Relaxed structures from a DFT study of NH2 adsorbed on Si-terminated HfSi(210) (axes b < c < a)

They can include metastable forms and reference structures, such as a clean host or a free molecule. Learned potentials proposed many of the starting structures, and made any amorphous part.

A slab (H2Hf24NSi24), relaxed in rev-vdW-DF2 with the first 20 atoms held:
51
Lattice="11.48 0 0 -4.7718 9.3161 0 0 0 22.5" pbc="T T F"
Si 0.788 1.233 6
Si 4.815 4.577 6
Si -1.598 5.891 6
Si 2.429 9.235 6
Hf 9.566 1.217 6.156
Hf 3.223 2.393 6.156
Hf 7.18 5.875 6.156
Hf 0.837 7.051 6.156
Hf 6.514 2.595 6.669
Hf 0.172 3.771 6.669
Hf 4.129 7.253 6.669
Hf -2.214 8.428 6.669
Si 4.923 0.411 6.825
Si 8.95 3.754 6.825
Si 2.537 5.069 6.825
Si 6.564 8.412 6.825
Si 2.329 3.303 8.543
Si 7.395 4.618 8.543
Si -0.057 7.961 8.543
Si 5.009 9.276 8.543
Hf 2.309 9.296 8.741
Hf 0.72 1.118 8.779
Hf 4.687 4.606 8.757
Hf -1.654 5.78 8.755
Hf 4.033 1.335 9.246
Hf 1.644 5.986 9.213
Hf 6.793 7.145 9.248
Hf 9.17 2.486 9.251
Si 0.072 3.765 9.343
Si 4.073 7.185 9.33
Si -2.321 8.429 9.348
Si 6.457 2.53 9.406
Si 2.501 7.877 11.129
Hf 2.24 3.332 11.182
Hf 7.325 4.589 11.175
Hf -0.168 8 11.174
Hf 4.896 9.209 11.318
Si -0.162 2.1 11.406
Si 4.955 3.318 11.384
Si -2.554 6.762 11.357
Hf 1.592 0.106 11.628
Hf -0.768 4.811 11.601
Hf 4.351 5.9 11.604
Hf 6.826 1.191 11.761
Si 9.069 2.767 11.96
Si 4.006 1.194 12.067
Si 1.631 5.844 12.068
Si 6.622 7.244 12.067
N 8.287 0.261 13.175
H 3.223 8.706 13.631
H 8.729 0.852 13.886

A slab (H2Hf24NSi24), relaxed in rev-vdW-DF2 with the first 20 atoms held:
51
Lattice="11.48 0 0 -4.7718 9.3161 0 0 0 22.5" pbc="T T F"
Si 0.788 1.233 6
Si 4.815 4.577 6
Si -1.598 5.891 6
Si 2.429 9.235 6
Hf 9.566 1.217 6.156
Hf 3.223 2.393 6.156
Hf 7.18 5.875 6.156
Hf 0.837 7.051 6.156
Hf 6.514 2.595 6.669
Hf 0.172 3.771 6.669
Hf 4.129 7.253 6.669
Hf -2.214 8.428 6.669
Si 4.923 0.411 6.825
Si 8.95 3.754 6.825
Si 2.537 5.069 6.825
Si 6.564 8.412 6.825
Si 2.329 3.303 8.543
Si 7.395 4.618 8.543
Si -0.057 7.961 8.543
Si 5.009 9.276 8.543
Hf 4.69 4.615 8.736
Hf 0.74 1.112 8.76
Hf -1.642 5.767 8.757
Hf 2.306 9.266 8.763
Hf 4.032 1.345 9.234
Hf 1.649 5.997 9.232
Hf 6.795 7.14 9.245
Hf 9.183 2.482 9.256
Si 0.078 3.759 9.348
Si -2.308 8.422 9.346
Si 6.459 2.529 9.357
Si 4.079 7.179 9.423
Hf 2.237 3.347 11.175
Hf 7.4 4.539 11.188
Hf -0.135 8.01 11.174
Hf 4.994 9.202 11.194
Si 4.956 3.32 11.303
Si -2.518 6.752 11.343
Si -0.143 2.084 11.364
Si 2.575 7.986 11.362
Hf 1.607 0.106 11.62
Hf 6.751 1.247 11.624
Hf -0.801 4.75 11.617
Hf 4.353 5.875 11.949
Si 1.561 5.876 12.03
Si 6.7 7.236 12.03
Si 4.005 1.217 12.057
Si 9.046 2.545 12.072
N 4.412 5.678 13.98
H 3.664 5.306 14.566
H 5.198 5.938 14.577

A slab (H2Hf24NSi24), relaxed in rev-vdW-DF2 with the first 20 atoms held:
51
Lattice="11.48 0 0 -4.7718 9.3161 0 0 0 22.5" pbc="T T F"
Si 0.788 1.233 6
Si 4.815 4.577 6
Si -1.598 5.891 6
Si 2.429 9.235 6
Hf 9.566 1.217 6.156
Hf 3.223 2.393 6.156
Hf 7.18 5.875 6.156
Hf 0.837 7.051 6.156
Hf 6.514 2.595 6.669
Hf 0.172 3.771 6.669
Hf 4.129 7.253 6.669
Hf -2.214 8.428 6.669
Si 4.923 0.411 6.825
Si 8.95 3.754 6.825
Si 2.537 5.069 6.825
Si 6.564 8.412 6.825
Si 2.329 3.303 8.543
Si 7.395 4.618 8.543
Si -0.057 7.961 8.543
Si 5.009 9.276 8.543
Hf 4.686 4.603 8.742
Hf 2.299 9.271 8.748
Hf 0.736 1.105 8.759
Hf -1.643 5.763 8.768
Hf 4.026 1.337 9.235
Hf 9.174 2.482 9.255
Hf 1.668 5.985 9.286
Hf 6.798 7.144 9.251
Si -2.305 8.409 9.348
Si 6.449 2.525 9.352
Si 0.079 3.75 9.36
Si 4.078 7.178 9.355
Hf 2.218 3.281 11.161
Hf 7.349 4.516 11.195
Hf -0.167 7.976 11.186
Si 2.534 8.008 11.231
Hf 4.969 9.176 11.18
Si -0.17 2.049 11.358
Si 4.92 3.333 11.352
Si -2.548 6.713 11.367
Hf 1.578 0.064 11.624
Hf 6.716 1.242 11.62
Hf -0.832 4.7 11.646
Hf 4.311 5.91 11.698
Si 3.971 1.176 12.047
Si 9.01 2.525 12.071
Si 1.512 5.827 12.133
Si 6.638 7.185 12.063
N 2.871 5.956 13.46
H 2.856 6.833 13.994
H 2.831 5.172 14.119

A slab (H2Hf24NSi24), relaxed in rev-vdW-DF2 with the first 20 atoms held:
51
Lattice="11.48 0 0 -4.7718 9.3161 0 0 0 22.5" pbc="T T F"
Si 0.788 1.233 6
Si 4.815 4.577 6
Si -1.598 5.891 6
Si 2.429 9.235 6
Hf 9.566 1.217 6.156
Hf 3.223 2.393 6.156
Hf 7.18 5.875 6.156
Hf 0.837 7.051 6.156
Hf 6.514 2.595 6.669
Hf 0.172 3.771 6.669
Hf 4.129 7.253 6.669
Hf -2.214 8.428 6.669
Si 4.923 0.411 6.825
Si 8.95 3.754 6.825
Si 2.537 5.069 6.825
Si 6.564 8.412 6.825
Si 2.329 3.303 8.543
Si 7.395 4.618 8.543
Si -0.057 7.961 8.543
Si 5.009 9.276 8.543
Hf 4.684 4.607 8.744
Hf 2.291 9.282 8.748
Hf 0.734 1.114 8.752
Hf -1.65 5.771 8.76
Hf 4.037 1.352 9.229
Hf 1.634 5.986 9.213
Hf 9.168 2.481 9.256
Si 0.06 3.761 9.343
Si 4.085 7.163 9.321
Hf 6.808 7.153 9.258
Si 6.461 2.53 9.4
Si -2.299 8.435 9.356
Hf 2.222 3.383 11.15
Si 2.649 7.897 11.131
Hf 7.389 4.554 11.2
Hf 5.008 9.192 11.181
Si -0.156 2.098 11.345
Si 4.976 3.345 11.347
Hf -0.101 8.086 11.327
Si -2.504 6.764 11.377
Hf 1.568 0.103 11.61
Hf -0.791 4.755 11.621
Hf 4.373 5.899 11.618
Hf 6.694 1.162 11.746
Si 3.837 1.355 11.968
Si 1.631 5.861 12.042
Si 9.015 2.544 12.071
Si 6.657 7.208 12.067
N 1.061 9.008 13.185
H 1.7 8.35 13.646
H 5.167 0.021 13.89

A slab (H2Hf24NSi24), relaxed in rev-vdW-DF2 with the first 20 atoms held:
51
Lattice="11.48 0 0 -4.7718 9.3161 0 0 0 22.5" pbc="T T F"
Si 0.788 1.233 6
Si 4.815 4.577 6
Si -1.598 5.891 6
Si 2.429 9.235 6
Hf 9.566 1.217 6.156
Hf 3.223 2.393 6.156
Hf 7.18 5.875 6.156
Hf 0.837 7.051 6.156
Hf 6.514 2.595 6.669
Hf 0.172 3.771 6.669
Hf 4.129 7.253 6.669
Hf -2.214 8.428 6.669
Si 4.923 0.411 6.825
Si 8.95 3.754 6.825
Si 2.537 5.069 6.825
Si 6.564 8.412 6.825
Si 2.329 3.303 8.543
Si 7.395 4.618 8.543
Si -0.057 7.961 8.543
Si 5.009 9.276 8.543
Hf -1.641 5.754 8.743
Hf 2.302 9.299 8.714
Hf 0.733 1.099 8.771
Hf 4.684 4.623 8.763
Hf 4.028 1.346 9.245
Hf 9.178 2.49 9.245
Hf 1.639 5.989 9.22
Si 0.08 3.745 9.346
Hf 6.799 7.134 9.255
Si -2.307 8.417 9.329
Si 6.445 2.539 9.35
Si 4.07 7.182 9.378
Si 2.46 7.999 11.147
Hf 2.233 3.35 11.183
Hf 7.394 4.512 11.187
Hf -0.165 8.025 11.17
Si -2.448 6.701 11.291
Si -0.149 2.042 11.364
Si 4.944 3.363 11.374
Hf 4.966 9.117 11.358
Hf 1.62 0.068 11.623
Hf 6.724 1.252 11.603
Hf -0.761 4.711 11.633
Hf 4.38 6.002 11.718
Si 1.603 5.889 12.041
Si 6.879 7.125 12.027
Si 3.998 1.217 12.074
Si 9.039 2.522 12.062
N 4.476 7.757 13.168
H 3.578 7.962 13.618
H 5.195 7.752 13.898
